Relaxed crystal structures

Li5Ir2Sn (Pn-3m), relaxed in r2SCAN:
{"group": "Pn-3m", "origin": 1, "cell": {"a": 6.134}, "sites": [["Sn", "2a", 0, 0, 0], ["Ir", "4b", 0.25, 0.25, 0.25], ["Li", "4c", 0.75, 0.75, 0.75], ["Li", "6d", 0, 0.5, 0.5]]}

Li6Pt2Sn (P6/mmm), relaxed in r2SCAN:
{"group": "P6/mmm", "cell": {"a": 4.352, "c": 7.995}, "sites": [["Sn", "1a", 0, 0, 0], ["Pt", "2e", 0, 0, 0.3388], ["Li", "2d", "1/3", "2/3", 0.5], ["Li", "4h", "1/3", "2/3", 0.1831]]}

Li6Ir2Sn (P6/mmm), relaxed in r2SCAN:
{"group": "P6/mmm", "cell": {"a": 4.37, "c": 7.81}, "sites": [["Sn", "1a", 0, 0, 0], ["Ir", "2e", 0, 0, 0.3395], ["Li", "2d", "1/3", "2/3", 0.5], ["Li", "4h", "1/3", "2/3", 0.197]]}

Li6Rh2Sn (P6/mmm), relaxed in r2SCAN:
{"group": "P6/mmm", "cell": {"a": 4.384, "c": 7.832}, "sites": [["Sn", "1a", 0, 0, 0], ["Rh", "2e", 0, 0, 0.3368], ["Li", "2d", "1/3", "2/3", 0.5], ["Li", "4h", "1/3", "2/3", 0.1897]]}

Li4NiSn (P6/mmm), relaxed in r2SCAN:
{"group": "P6/mmm", "cell": {"a": 4.533, "c": 5.085}, "sites": [["Sn", "1a", 0, 0, 0], ["Ni", "1b", 0, 0, 0.5], ["Li", "4h", "1/3", "2/3", 0.258]]}

Li4PtSn (P6/mmm), relaxed in r2SCAN:
{"group": "P6/mmm", "cell": {"a": 4.496, "c": 5.294}, "sites": [["Sn", "1a", 0, 0, 0], ["Pt", "1b", 0, 0, 0.5], ["Li", "4h", "1/3", "2/3", 0.2651]]}

Li6Pt3Sn (R3m), relaxed in r2SCAN:
{"group": "R3m", "cell": {"a": 4.345, "c": 26.833}, "sites": [["Pt", "3a", 0, 0, 0], ["Pt", "3a", 0, 0, 0.0968], ["Pt", "3a", 0, 0, 0.1983], ["Li", "3a", 0, 0, 0.2996], ["Li", "3a", 0, 0, 0.3966], ["Li", "3a", 0, 0, 0.4978], ["Li", "3a", 0, 0, 0.6083], ["Li", "3a", 0, 0, 0.7045], ["Li", "3a", 0, 0, 0.7995], ["Sn", "3a", 0, 0, 0.9001]]}
